Relaxed point defects in TlGaTi4O10 (I4/m)

Each is one defect in a periodic cell, named by the atoms that it adds and removes. Nearby atoms may have rearranged, and its site needn't be the most stable one. Unless it was free, the lattice is the bulk crystal's, which may come from another functional.

O in place of one Tl atom (Ga4O41Ti16Tl3, charge +3), loosely relaxed in r2SCAN:
64
Lattice="-10.1943 0 0 0 -10.1943 0 -5.0971 -5.0971 7.3873" pbc="T T T"
O -8.568 -8.016 0.015
Ga -8.607 -3.592 0.039
O -1.622 -2.157 0.017
O -6.809 -9.732 1.443
Ti -3.355 -8.825 1.391
Ti -8.835 -6.781 1.418
Tl -5.141 -5.069 1.403
Ti -1.434 -3.401 1.435
Ti -6.798 -1.391 1.433
O -3.393 -10.673 1.47
O -6.572 -7.024 1.481
O -10.685 -6.764 1.491
O -3.18 -6.578 1.505
O -7.024 -3.652 1.459
O -9.765 -3.428 1.533
O -3.634 -3.17 1.485
Ti -3.675 -11.996 2.948
O -5.538 -11.866 2.91
O -8.095 -11.803 2.874
O -2.116 -8.614 2.91
O -4.696 -8.537 2.884
Ti -6.636 -8.39 2.93
O -8.602 -8.095 2.897
Ti -12.033 -6.523 2.939
O -8.493 -5.527 2.925
O -11.798 -2.087 2.908
O -11.92 -4.672 2.96
Ti -8.383 -3.657 2.964
Tl -10.29 -10.075 3.552
Ti -3.563 -8.681 4.329
O -3.525 -13.176 4.406
O -3.429 -10.596 4.38
O -6.784 -9.768 4.369
O -6.664 -7.197 4.387
O -10.594 -6.769 4.378
O -7.185 -3.507 4.403
O -9.767 -3.422 4.373
Ti -11.698 -3.295 4.437
Ti -6.847 -11.702 4.462
O -13.156 -6.78 4.481
Ti -8.665 -6.778 4.467
O -11.141 -9.671 5.673
O -12.042 -8.701 5.71
O -11.792 -12.277 5.843
O -8.125 -11.784 5.836
O -8.56 -8.1 5.832
Ti -8.557 -13.739 5.891
O -5.506 -11.885 5.857
Ti -13.79 -11.835 5.898
Ti -6.666 -8.551 5.898
O -4.652 -8.5 5.874
Ti -11.756 -6.478 5.9
O -8.471 -5.483 5.865
O -11.887 -4.659 5.883
Tl -5.104 -5.098 6.089
O -13.078 -6.871 7.312
O -9.767 -13.665 7.361
O -7.225 -13.648 7.386
Ga -11.685 -13.516 7.371
Ga -6.829 -11.692 7.357
O -13.655 -10.58 7.353
O -6.725 -9.783 7.361
Ga -8.67 -6.81 7.359
O -10.576 -6.708 7.366

O in place of one Tl atom (Ga4O41Ti16Tl3, charge -1), loosely relaxed in r2SCAN:
64
Lattice="-10.1943 0 0 0 -10.1943 0 -5.0971 -5.0971 7.3873" pbc="T T T"
Ga -6.627 -8.484 0.002
O -8.627 -8.075 0.001
O -5.486 -1.563 0.004
Ga -8.602 -3.57 0.067
Ti -1.528 -3.438 1.438
O -3.48 -3.015 1.449
Ti -6.801 -1.484 1.45
O -3.383 -10.612 1.485
O -6.814 -9.785 1.499
Ti -3.419 -8.73 1.45
O -6.685 -7.192 1.491
O -10.597 -6.796 1.501
Ti -8.714 -6.793 1.466
O -3.011 -6.674 1.471
O -7.224 -3.488 1.507
O -9.818 -3.374 1.543
Tl -10.211 -10.197 2.119
Tl -5.13 -5.075 2.237
O -2.076 -8.595 2.849
O -5.547 -11.951 2.905
Ti -3.662 -11.981 2.933
O -4.633 -8.525 2.946
Ti -6.52 -8.437 2.934
Ti -11.982 -6.576 2.907
O -8.481 -5.515 2.937
O -11.914 -4.672 2.945
O -8.105 -11.764 2.965
O -8.587 -8.091 2.96
Ti -8.44 -3.623 2.958
O -11.808 -2.078 2.956
O -3.535 -13.21 4.397
O -3.613 -10.66 4.356
O -6.737 -9.775 4.417
O -6.625 -7.201 4.405
O -13.125 -6.758 4.432
O -10.586 -6.741 4.432
O -7.205 -3.514 4.413
O -9.791 -3.418 4.425
Ti -11.682 -3.247 4.437
Ti -6.909 -11.671 4.465
Ti -3.143 -8.808 4.465
Ti -8.694 -6.912 4.466
O -11.698 -9.499 5.163
Ti -8.514 -13.796 5.926
O -11.84 -12.281 5.874
Ti -13.818 -11.873 5.92
O -5.512 -11.943 5.883
O -8.1 -11.797 5.876
Ti -6.51 -8.486 5.902
O -4.613 -8.519 5.864
O -8.54 -8.087 5.882
Ti -11.808 -6.462 5.919
O -8.453 -5.492 5.866
Tl -5.095 -5.065 5.899
O -11.924 -4.64 5.887
O -12.187 -8.523 6.108
O -13.152 -6.703 7.339
O -9.79 -13.664 7.364
O -7.216 -13.711 7.369
Ga -6.777 -11.725 7.373
O -13.678 -10.608 7.378
O -6.684 -9.781 7.369
O -6.631 -7.212 7.37
Ga -8.64 -6.768 7.365

O in place of one Tl atom (Ga4O41Ti16Tl3, charge -3), loosely relaxed in r2SCAN:
64
Lattice="-10.1943 0 0 0 -10.1943 0 -5.0971 -5.0971 7.3873" pbc="T T T"
O -2.083 -8.565 0.017
Ga -6.608 -8.48 0.011
O -4.671 -8.517 0.007
Ga -1.657 -6.609 0.005
O -1.537 -4.681 0.03
Ga -8.496 -3.55 0.009
Ti -3.408 -8.703 1.432
Ti -1.481 -3.435 1.425
O -3.374 -10.589 1.506
O -6.737 -9.762 1.482
O -6.684 -7.152 1.496
O -10.602 -6.794 1.53
Ti -8.713 -6.74 1.537
O -3.016 -6.656 1.502
O -7.162 -3.438 1.462
O -9.778 -3.307 1.501
O -3.465 -2.986 1.488
Ti -6.762 -1.43 1.472
Tl -10.255 -10.365 1.934
Tl -5.16 -5.038 2.306
O -8.445 -5.409 2.76
O -5.494 -11.862 2.941
Ti -3.603 -11.947 2.941
O -8.068 -11.734 2.94
O -2.11 -8.572 2.946
O -4.651 -8.513 2.934
O -8.572 -8.175 2.869
Ti -12.01 -6.54 2.944
Ti -8.425 -3.598 2.928
Ti -6.54 -8.341 2.979
O -11.859 -4.654 2.954
O -11.768 -2.072 2.959
O -10.194 -9.929 4.328
O -3.5 -13.177 4.407
O -3.405 -10.598 4.415
O -6.824 -9.725 4.421
O -6.482 -7.212 4.432
O -10.691 -6.905 4.438
O -13.234 -6.63 4.416
O -7.183 -3.487 4.406
O -9.759 -3.42 4.406
Ti -6.934 -11.639 4.495
Ti -3.261 -8.721 4.459
Ti -9.505 -8.395 4.495
Ti -11.642 -3.227 4.462
Ti -8.476 -13.885 5.907
O -11.789 -12.264 5.891
O -5.484 -11.878 5.861
O -8.061 -11.756 5.908
O -12.289 -8.545 5.897
O -4.648 -8.51 5.897
Ti -6.534 -8.393 5.884
Ti -11.898 -6.529 5.935
O -11.877 -4.653 5.869
Ti -13.791 -11.868 5.969
O -8.441 -5.432 6.035
Tl -5.064 -5.022 5.964
O -8.544 -8.247 6.064
Ga -8.655 -6.773 7.339
O -13.695 -13.161 7.357
O -13.663 -10.591 7.379
O -6.639 -7.189 7.381
O -10.604 -6.713 7.364
O -13.176 -6.626 7.375

O in place of one Tl atom (Ga4O41Ti16Tl3, charge -2, atomic moments summing to 0.8 μB), loosely relaxed in r2SCAN:
64
Lattice="-10.1943 0 0 0 -10.1943 0 -5.0971 -5.0971 7.3873" pbc="T T T"
O -2.073 -8.565 0.01
Ga -6.607 -8.478 0.019
O -4.669 -8.515 0.013
Ga -1.653 -6.612 0
O -1.542 -4.678 0.012
Ga -8.5 -3.542 0.016
Ti -3.387 -8.711 1.428
Ti -1.511 -3.464 1.411
O -3.371 -10.59 1.503
O -6.742 -9.759 1.491
O -6.69 -7.153 1.501
O -10.601 -6.79 1.525
Ti -8.719 -6.744 1.521
O -3.008 -6.656 1.498
O -7.168 -3.426 1.464
O -9.791 -3.254 1.505
O -3.458 -2.983 1.478
Ti -6.726 -1.432 1.453
Tl -10.154 -10.684 2.204
Tl -5.156 -5.046 2.294
O -8.464 -5.409 2.752
O -5.503 -11.863 2.937
Ti -3.614 -11.938 2.942
O -8.094 -11.713 2.934
O -2.094 -8.574 2.946
O -4.638 -8.51 2.934
O -8.579 -8.168 2.898
Ti -12.008 -6.542 2.93
O -11.858 -4.646 2.948
Ti -8.419 -3.614 2.929
O -11.764 -2.055 2.948
Ti -6.518 -8.344 2.971
O -10.201 -9.982 4.299
O -3.489 -13.169 4.395
O -3.404 -10.597 4.41
O -6.811 -9.716 4.421
O -6.47 -7.202 4.428
O -10.679 -6.901 4.436
O -13.223 -6.627 4.414
O -7.191 -3.47 4.396
O -9.764 -3.397 4.398
Ti -6.927 -11.622 4.507
Ti -3.255 -8.722 4.453
Ti -9.52 -8.363 4.478
Ti -11.644 -3.245 4.482
Ti -8.495 -13.869 5.911
O -11.791 -12.261 5.89
O -5.485 -11.881 5.853
O -8.064 -11.745 5.906
O -12.283 -8.541 5.897
O -4.64 -8.504 5.895
Ti -6.509 -8.375 5.871
Ti -11.932 -6.526 5.931
O -11.867 -4.647 5.867
Ti -13.786 -11.866 5.97
O -8.569 -8.224 6.017
O -8.435 -5.417 6.023
Tl -5.162 -4.998 5.968
Ga -8.65 -6.755 7.328
O -13.697 -13.159 7.36
O -13.673 -10.585 7.379
O -6.649 -7.175 7.372
O -10.605 -6.703 7.357
O -13.182 -6.61 7.38

Ga in place of one O atom (Ga5O39Ti16Tl4, charge +1), loosely relaxed in r2SCAN:
64
Lattice="-10.1943 0 0 0 -10.1943 0 -5.0971 -5.0971 7.3873" pbc="T T T"
O -4.699 -8.573 0.022
O -2.129 -8.607 0.015
Ga -6.619 -8.506 0.014
O -8.616 -8.099 0.004
Ga -1.658 -6.634 0.023
O -1.839 -4.66 0.015
Ga -8.447 -3.602 0.018
O -1.492 -2.098 0.026
O -8.064 -1.597 0.014
Ti -8.696 -6.812 1.408
Ti -6.729 -1.516 1.447
O -3.388 -10.631 1.46
Tl -10.093 -10.112 1.503
O -6.836 -9.789 1.531
Ti -3.428 -8.715 1.466
O -6.707 -7.205 1.532
O -10.592 -6.799 1.501
O -2.994 -6.718 1.531
O -7.163 -3.471 1.526
O -9.754 -3.427 1.487
Ti -1.411 -3.314 1.529
O -3.471 -3.042 1.516
Tl -5.248 -5.242 2.299
Ti -3.607 -11.946 2.899
Ti -6.662 -8.507 2.95
Ti -11.939 -6.591 2.936
O -8.505 -5.473 2.92
O -5.499 -11.872 2.98
O -8.103 -11.759 2.981
O -2.102 -8.638 2.97
O -4.711 -8.503 2.981
O -8.616 -8.064 2.979
O -11.841 -4.69 2.972
Ti -8.45 -3.459 2.962
O -11.768 -2.104 2.976
Ti -8.693 -6.639 4.325
O -3.502 -13.198 4.43
O -3.386 -10.618 4.427
Ti -3.319 -8.686 4.422
O -13.178 -6.697 4.416
O -7.204 -3.476 4.435
O -9.795 -3.373 4.443
Ti -6.83 -11.672 4.492
O -6.82 -9.764 4.484
O -10.573 -6.81 4.477
Ti -11.733 -3.412 4.487
O -6.801 -7.229 4.552
Tl -10.36 -10.297 4.817
Tl -5.091 -5.03 5.535
O -8.45 -5.463 5.827
Ti -8.526 -13.738 5.943
O -11.801 -12.285 5.897
Ti -13.77 -11.858 5.887
O -5.494 -11.878 5.907
O -8.098 -11.786 5.906
O -12.27 -8.6 5.884
O -4.653 -8.548 5.918
Ti -11.884 -6.617 5.94
O -11.917 -4.698 5.902
Ti -6.467 -8.461 5.953
Ga -9.064 -9.378 7.26
Ga -8.607 -6.733 7.281
O -13.619 -10.623 7.385
O -10.604 -6.695 7.384

Ga in place of one O atom (Ga5O39Ti16Tl4, charge +3), loosely relaxed in r2SCAN:
64
Lattice="-10.1943 0 0 0 -10.1943 0 -5.0971 -5.0971 7.3873" pbc="T T T"
O -2.137 -8.635 0.013
Ga -3.537 -1.455 0.089
Ga -3.921 -4.996 0.362
Ti -8.673 -6.833 1.347
Ti -3.517 -8.62 1.447
O -3.022 -6.612 1.432
O -9.801 -3.337 1.401
Ti -6.744 -1.515 1.419
O -6.794 -9.789 1.5
O -6.701 -7.204 1.511
O -10.581 -6.813 1.489
O -7.189 -3.452 1.518
Ti -1.47 -3.326 1.486
O -3.504 -3.006 1.454
O -3.408 -10.529 1.578
Tl -10.293 -10.036 1.805
Tl -5.529 -5.077 2.76
Ti -3.612 -11.965 2.935
O -5.507 -11.904 2.948
O -8.102 -11.728 2.945
Ti -6.689 -8.502 2.912
O -2.11 -8.55 2.903
O -8.626 -8.037 2.939
Ti -11.927 -6.561 2.913
O -8.469 -5.424 2.859
O -11.873 -4.66 2.894
Ti -8.561 -3.37 2.914
O -11.781 -2.101 2.929
O -4.717 -8.427 2.985
Ti -8.679 -6.565 4.234
O -3.499 -13.193 4.405
O -3.384 -10.586 4.401
Ti -3.294 -8.651 4.372
O -10.553 -6.794 4.395
O -13.136 -6.663 4.406
O -7.235 -3.503 4.376
O -9.802 -3.393 4.416
Ti -6.796 -11.714 4.458
O -6.801 -9.801 4.453
Ti -11.72 -3.405 4.461
O -6.884 -7.286 4.56
Tl -10.288 -10.268 5.082
O -12.244 -8.588 5.844
Ti -8.442 -13.782 5.908
O -11.785 -12.271 5.856
O -5.458 -11.903 5.854
Ti -13.729 -11.813 5.858
O -8.064 -11.839 5.888
Ti -6.384 -8.563 5.898
O -4.611 -8.484 5.895
Ti -11.798 -6.639 5.902
O -8.523 -5.563 5.863
Tl -4.805 -5.107 5.942
O -11.906 -4.703 5.86
O -6.86 -7.286 7.248
O -9.785 -13.652 7.35
O -13.686 -13.187 7.343
O -13.628 -10.603 7.35
O -13.101 -6.676 7.347
Ga -11.699 -13.619 7.365
Ga -6.65 -11.808 7.362
O -6.905 -9.81 7.36
Ga -13.506 -8.684 7.379
O -10.528 -6.758 7.358

Ga in place of one O atom (Ga5O39Ti16Tl4, charge +5), loosely relaxed in r2SCAN:
64
Lattice="-10.1943 0 0 0 -10.1943 0 -5.0971 -5.0971 7.3873" pbc="T T T"
Ga -6.679 -8.606 0.014
O -4.738 -8.559 0.03
O -8.615 -8.111 0.02
O -8.566 -5.544 0.007
O -1.676 -4.734 0.038
O -5.657 -1.659 0.034
Ga -3.784 -1.535 0.01
O -8.235 -1.698 0.062
Ga -8.194 -3.724 0.201
Tl -4.956 -5.107 0.977
O -3.279 -2.85 1.314
Ti -3.45 -8.678 1.419
O -3.401 -10.555 1.518
O -6.691 -7.203 1.538
Ti -8.607 -6.882 1.466
O -10.578 -6.826 1.456
O -9.67 -3.511 1.539
Ti -1.329 -3.421 1.468
O -6.835 -9.786 1.56
O -2.988 -6.731 1.567
Ti -6.774 -1.45 1.601
O -7.056 -3.513 1.665
Tl -10.137 -10.092 1.823
Ti -11.774 -6.583 2.78
Ti -3.539 -11.977 2.889
O -11.829 -4.699 2.914
O -5.487 -11.872 2.957
O -8.093 -11.794 3.035
O -12.211 -8.582 3.001
O -4.647 -8.53 3.007
Ti -6.518 -8.402 2.986
O -8.63 -8.092 2.998
O -8.532 -5.539 2.999
Ti -8.405 -3.624 2.996
O -11.739 -2.149 2.966
Ti -3.198 -8.755 4.319
O -3.514 -13.212 4.377
O -3.436 -10.627 4.434
Ti -8.689 -6.782 4.4
Ti -11.744 -3.425 4.443
Ti -6.864 -11.69 4.485
O -6.687 -9.797 4.489
O -6.758 -7.261 4.512
O -10.723 -6.819 4.453
O -7.196 -3.531 4.505
O -9.805 -3.415 4.45
O -3.43 -6.865 4.824
Tl -10.269 -10.331 5.012
Tl -5.329 -4.208 5.659
Ti -8.629 -13.77 5.927
O -11.832 -12.343 5.899
O -5.476 -12.07 5.886
Ti -13.697 -11.824 5.918
O -8.119 -11.776 5.897
O -12.363 -8.692 5.941
Ti -11.873 -6.639 5.915
O -8.548 -5.5 5.914
O -11.977 -4.761 5.884
Ti -7.011 -8.655 5.95
O -8.726 -8.08 5.989
Ga -4.605 -6.496 6.285
O -6.018 -7.446 7.056
O -7.249 -13.699 7.384
Ga -6.788 -11.749 7.366

Ga in place of one O atom (Ga5O39Ti16Tl4, charge +4, atomic moments summing to 0.7 μB), loosely relaxed in r2SCAN:
64
Lattice="-10.1943 0 0 0 -10.1943 0 -5.0971 -5.0971 7.3873" pbc="T T T"
O -2.147 -8.629 0.004
Ga -3.543 -1.47 0.068
Ga -3.713 -4.891 0.655
Ti -8.676 -6.833 1.334
Ti -3.522 -8.643 1.421
O -3.053 -6.559 1.408
O -9.777 -3.355 1.376
O -3.528 -3.088 1.416
Ti -6.739 -1.529 1.401
O -6.79 -9.801 1.48
O -6.702 -7.202 1.498
O -10.591 -6.795 1.467
O -7.171 -3.465 1.493
Ti -1.412 -3.273 1.48
O -3.431 -10.548 1.554
Tl -10.247 -10.049 1.983
O -8.455 -5.434 2.84
Tl -5.578 -5.088 2.83
O -5.504 -11.923 2.929
O -8.093 -11.741 2.927
Ti -6.691 -8.512 2.878
O -2.131 -8.521 2.865
O -8.631 -8.043 2.931
Ti -11.889 -6.544 2.923
O -11.871 -4.642 2.863
Ti -8.524 -3.39 2.908
O -11.791 -2.077 2.888
Ti -3.627 -11.935 2.956
O -4.72 -8.437 2.963
Ti -8.678 -6.568 4.212
Ti -3.303 -8.63 4.346
O -3.493 -13.188 4.385
Ti -6.807 -11.705 4.447
O -3.404 -10.596 4.366
O -6.805 -9.798 4.434
O -10.563 -6.777 4.368
O -13.146 -6.66 4.384
O -7.222 -3.521 4.361
O -9.796 -3.406 4.384
O -6.876 -7.285 4.541
Ti -11.715 -3.408 4.451
Tl -10.291 -10.277 5.55
O -11.773 -12.262 5.834
O -5.464 -11.892 5.843
O -12.249 -8.59 5.813
O -8.523 -5.572 5.844
O -11.894 -4.693 5.84
Ti -8.454 -13.794 5.895
O -8.07 -11.855 5.855
Ti -13.742 -11.831 5.856
Ti -6.4 -8.553 5.873
O -4.624 -8.499 5.883
Ti -11.83 -6.625 5.898
Tl -4.885 -5.103 6.05
O -6.852 -7.271 7.247
O -9.792 -13.654 7.326
O -13.689 -13.188 7.324
Ga -6.663 -11.814 7.343
O -13.614 -10.609 7.329
O -6.96 -9.804 7.339
O -10.531 -6.781 7.327
O -13.108 -6.679 7.332
Ga -11.706 -13.618 7.355
Ga -13.493 -8.698 7.357

Ga in place of one Ti atom (Ga5O40Ti15Tl4, charge -1), loosely relaxed in r2SCAN:
64
Lattice="-10.1943 0 0 0 -10.1943 0 -5.0971 -5.0971 7.3873" pbc="T T T"
O -2.106 -8.614 0.001
Ga -6.624 -8.503 0.026
Ga -1.669 -6.624 0.008
O -8.569 -5.508 -0.001
O -1.622 -4.68 0.005
Ti -1.486 -3.422 1.443
O -3.377 -10.601 1.499
O -6.806 -9.79 1.49
Ti -3.452 -8.702 1.487
O -6.718 -7.191 1.487
O -10.593 -6.82 1.512
Ti -8.668 -6.777 1.471
O -3.002 -6.707 1.502
O -7.199 -3.491 1.501
O -9.79 -3.376 1.504
O -3.485 -3 1.496
Ti -6.79 -1.458 1.46
Tl -10.217 -10.098 1.684
Tl -5.172 -5.199 2.255
Ti -3.596 -11.962 2.931
Ga -6.617 -8.507 2.938
Ti -11.938 -6.594 2.937
Ti -8.438 -3.585 2.94
O -5.508 -11.876 2.954
O -8.094 -11.764 2.968
O -2.09 -8.619 2.97
O -4.673 -8.517 2.954
O -8.634 -8.102 2.976
O -8.499 -5.496 2.952
O -11.877 -4.685 2.952
O -11.776 -2.099 2.978
O -3.519 -13.195 4.417
O -3.401 -10.609 4.439
O -6.794 -9.78 4.444
Ti -3.357 -8.704 4.434
O -6.682 -7.185 4.449
Ti -8.673 -6.877 4.439
O -10.607 -6.785 4.441
O -13.192 -6.672 4.413
O -7.195 -3.512 4.417
O -9.783 -3.393 4.44
Ti -6.853 -11.666 4.453
Ti -11.685 -3.338 4.455
Tl -10.197 -10.193 5.124
Tl -5.09 -5.136 5.677
Ti -8.481 -13.81 5.94
O -11.805 -12.292 5.896
Ti -13.814 -11.894 5.935
O -5.506 -11.905 5.881
O -8.095 -11.794 5.892
O -12.286 -8.584 5.883
Ti -6.572 -8.467 5.9
O -4.683 -8.469 5.887
O -8.603 -8.097 5.898
Ti -11.875 -6.583 5.922
O -8.479 -5.499 5.883
O -11.908 -4.687 5.892
O -9.773 -13.658 7.385
O -13.741 -13.177 7.376
Ga -13.605 -8.662 7.385
O -6.673 -7.205 7.385
Ga -8.672 -6.769 7.383
O -13.179 -6.673 7.386
O -10.611 -6.729 7.386

Ga in place of one Tl atom (Ga5O40Ti16Tl3, charge +2), loosely relaxed in r2SCAN:
64
Lattice="-10.1943 0 0 0 -10.1943 0 -5.0971 -5.0971 7.3873" pbc="T T T"
Ga -6.716 -8.588 0.004
Ga -1.657 -6.625 0.021
O -8.586 -5.473 0.003
O -1.632 -4.682 0.007
O -1.586 -2.112 0.018
O -5.5 -1.801 0.026
Ga -3.532 -1.633 0.025
O -8.079 -1.539 0.007
Tl -5.263 -4.258 0.338
Ti -1.476 -3.386 1.432
O -3.445 -10.579 1.504
O -6.738 -9.773 1.506
Ti -3.393 -8.698 1.526
O -6.702 -7.163 1.468
O -10.594 -6.796 1.518
Ti -8.704 -6.739 1.467
O -3.006 -6.679 1.478
O -7.167 -3.511 1.485
O -9.776 -3.387 1.53
O -3.54 -3.026 1.512
Ti -6.845 -1.429 1.451
Tl -10.225 -10.163 1.845
O -8.084 -11.783 2.942
O -2.112 -8.595 2.948
Ti -6.541 -8.31 2.92
O -8.6 -8.097 2.932
Ti -11.993 -6.563 2.904
Ti -8.424 -3.65 2.935
O -11.8 -2.101 2.947
Ti -3.616 -11.972 2.975
O -5.529 -11.863 2.996
O -4.663 -8.487 2.971
O -8.514 -5.519 2.983
O -11.84 -4.662 2.979
Ti -6.846 -11.615 4.378
O -3.437 -10.6 4.426
O -6.781 -9.762 4.421
O -6.706 -7.193 4.443
Ti -8.752 -6.99 4.448
O -10.626 -6.79 4.426
O -13.171 -6.677 4.443
Ti -11.621 -3.355 4.389
O -9.739 -3.408 4.439
O -3.441 -13.14 4.493
Ti -3.307 -8.71 4.492
O -7.183 -3.488 4.451
Tl -5.003 -5.137 5.537
Ti -8.351 -13.935 5.895
O -11.622 -12.197 5.91
O -5.556 -11.856 5.881
Ti -13.879 -11.833 5.945
O -8.222 -11.742 5.914
O -12.292 -8.584 5.928
Ti -6.604 -8.52 5.919
O -4.704 -8.466 5.87
O -8.605 -8.132 5.925
Ti -11.872 -6.583 5.887
O -8.544 -5.545 5.898
O -11.854 -4.68 5.882
Ga -9.961 -11.652 6.621
O -13.696 -13.133 7.343
O -7.208 -13.712 7.381
O -9.798 -13.433 7.357
Ga -13.677 -8.612 7.386

Ti in place of one O atom (Ga4O39Ti17Tl4, charge +2), loosely relaxed in r2SCAN:
64
Lattice="-10.1943 0 0 0 -10.1943 0 -5.0971 -5.0971 7.3873" pbc="T T T"
O -2.147 -8.628 0.01
Ti -3.554 -4.856 0.509
O -3.462 -10.726 1.357
Ti -3.477 -8.88 1.392
Ti -8.639 -6.795 1.373
O -3.069 -6.458 1.372
O -9.732 -3.402 1.432
Ti -6.727 -1.537 1.405
O -6.821 -9.786 1.459
O -6.696 -7.174 1.483
O -10.593 -6.786 1.471
O -7.14 -3.465 1.473
Ti -1.401 -3.29 1.468
O -3.576 -3.228 1.482
Tl -10.182 -10.142 2.271
O -2.16 -8.538 2.813
Ti -3.609 -11.954 2.898
O -5.523 -11.866 2.936
O -8.103 -11.748 2.932
Ti -6.666 -8.514 2.856
O -4.716 -8.532 2.9
O -8.611 -8.05 2.926
Ti -11.875 -6.544 2.927
O -8.455 -5.459 2.882
O -11.806 -4.653 2.926
Ti -8.465 -3.459 2.894
O -11.788 -2.065 2.912
Tl -5.364 -5.122 3.151
O -3.391 -10.614 4.317
Ti -3.33 -8.655 4.337
O -3.001 -6.663 4.34
Ti -8.684 -6.632 4.303
O -3.504 -13.193 4.367
Ti -6.847 -11.663 4.435
O -6.843 -9.747 4.419
O -10.608 -6.779 4.376
O -7.201 -3.459 4.403
O -9.781 -3.364 4.386
Ti -11.725 -3.347 4.433
O -6.785 -7.191 4.472
Tl -10.292 -10.115 5.383
O -11.796 -12.255 5.849
O -5.467 -11.893 5.822
O -12.294 -8.575 5.801
O -4.653 -8.51 5.83
O -8.501 -5.462 5.788
O -11.918 -4.664 5.846
Ti -8.537 -13.743 5.868
Ti -13.754 -11.835 5.856
O -8.077 -11.763 5.927
Ti -6.469 -8.447 5.863
Ti -11.957 -6.556 5.897
Tl -5.061 -5.053 6.426
Ga -8.703 -6.914 7.137
O -9.797 -13.656 7.336
O -13.703 -13.159 7.336
Ga -6.623 -11.884 7.34
O -13.631 -10.595 7.32
O -6.822 -9.782 7.295
Ga -13.535 -8.685 7.341
O -13.191 -6.685 7.339
O -10.642 -6.721 7.305
Ga -11.715 -13.589 7.352
O -6.672 -7.208 7.365

Ti in place of one O atom (Ga4O39Ti17Tl4, charge +4), loosely relaxed in r2SCAN:
64
Lattice="-10.1943 0 0 0 -10.1943 0 -5.0971 -5.0971 7.3873" pbc="T T T"
O -4.641 -8.621 0.043
O -1.653 -4.689 0.02
O -1.529 -2.123 0.021
O -5.477 -1.66 0.038
Ga -6.542 -8.473 0.106
O -2.074 -8.532 0.058
O -8.541 -5.497 0.084
Ga -8.549 -3.552 0.083
O -8.085 -1.585 0.07
O -8.493 -8.018 0.175
Tl -5.149 -4.756 0.382
Tl -10.166 -10.401 1.388
Ti -3.262 -8.819 1.426
O -6.766 -9.815 1.538
O -10.744 -6.756 1.533
Ti -8.896 -6.74 1.493
O -7.171 -3.506 1.537
Ti -1.495 -3.449 1.504
O -3.478 -3.023 1.487
O -3.382 -10.648 1.551
O -9.793 -3.392 1.578
Ti -6.769 -1.552 1.588
O -6.304 -7.255 1.739
O -3.345 -6.712 1.723
Ti -3.563 -12.038 2.955
O -5.486 -11.927 3.005
O -8.058 -11.79 3.006
Ti -6.931 -8.693 3.028
O -2.151 -8.612 3.006
O -8.668 -8.056 3.006
Ti -4.893 -6.761 2.957
Ti -12.072 -6.575 3.003
O -8.518 -5.532 3
O -11.92 -4.703 3.007
Ti -8.421 -3.612 2.968
O -11.788 -2.137 3.007
O -6.246 -7.318 4.279
O -3.331 -6.732 4.299
O -3.484 -13.209 4.503
Ti -6.746 -11.804 4.527
O -3.404 -10.641 4.461
O -6.792 -9.836 4.505
O -10.748 -6.754 4.475
Ti -8.9 -6.717 4.514
O -7.188 -3.52 4.467
Ti -11.73 -3.383 4.514
O -9.784 -3.394 4.458
Tl -10.089 -10.332 4.618
Ti -3.22 -8.793 4.6
Tl -5.142 -4.79 5.65
O -8.472 -8.012 5.788
Ti -8.599 -13.72 5.932
O -11.765 -12.273 5.95
O -5.431 -11.956 5.923
O -8.097 -11.8 5.919
O -12.223 -8.543 5.94
O -8.478 -5.468 5.896
Ti -13.674 -11.842 5.986
O -4.631 -8.584 5.955
Ti -6.494 -8.483 5.972
O -11.905 -4.68 5.957
Ti -11.86 -6.537 6.131
Ga -6.743 -11.689 7.335
Ga -8.589 -6.75 7.386

Ti in place of one O atom (Ga4O39Ti17Tl4, charge +6), loosely relaxed in r2SCAN:
64
Lattice="-10.1943 0 0 0 -10.1943 0 -5.0971 -5.0971 7.3873" pbc="T T T"
Ti -3.375 -5.267 0.25
O -3.571 -3.677 1.102
Ti -3.485 -8.699 1.394
O -6.672 -7.175 1.427
Ti -8.57 -6.759 1.354
O -3.045 -6.589 1.424
Ti -1.496 -3.394 1.443
O -9.836 -3.311 1.376
Ti -6.719 -1.52 1.404
O -3.469 -10.602 1.498
O -6.769 -9.78 1.472
O -10.533 -6.824 1.471
O -7.216 -3.432 1.461
Tl -10.164 -10.105 2.282
Ti -6.65 -8.458 2.835
O -2.126 -8.525 2.837
O -8.484 -5.374 2.822
O -11.955 -2.131 2.76
O -5.51 -11.887 2.939
O -8.075 -11.7 2.904
O -4.702 -8.436 2.931
O -8.575 -7.97 2.904
Ti -11.751 -6.594 2.948
O -11.812 -4.695 2.88
Ti -8.516 -3.372 2.869
Ti -3.627 -11.726 3.067
Tl -5.239 -4.925 3.054
Ti -8.625 -6.513 4.198
O -3.505 -13.164 4.342
Ti -3.314 -8.531 4.31
Ti -6.868 -11.641 4.415
O -3.401 -10.54 4.406
O -6.813 -9.748 4.403
O -10.516 -6.807 4.377
O -13.106 -6.644 4.363
Ti -11.754 -3.396 4.393
O -7.3 -3.4 4.408
O -9.831 -3.313 4.356
O -6.842 -7.224 4.509
O -5.452 -11.961 5.725
Ti -8.586 -13.718 5.847
O -11.81 -12.294 5.813
O -12.289 -8.568 5.809
Ti -6.38 -8.517 5.802
O -4.618 -8.382 5.848
O -8.563 -5.474 5.808
O -11.857 -4.678 5.808
Ti -13.761 -11.935 5.877
Ti -11.854 -6.578 5.898
O -8.086 -11.685 6.022
Tl -5.078 -5.201 6.31
Tl -10.945 -10.212 6.606
O -6.996 -7.363 7.213
Ga -11.726 -13.663 7.332
O -9.804 -13.611 7.341
O -13.719 -13.166 7.333
Ga -6.411 -12.081 7.293
O -13.534 -10.572 7.274
O -6.685 -9.915 7.254
O -10.533 -6.816 7.317
O -13.1 -6.633 7.319
O -7.256 -13.773 7.361
Ga -13.612 -8.618 7.356
Ga -8.685 -6.553 7.356
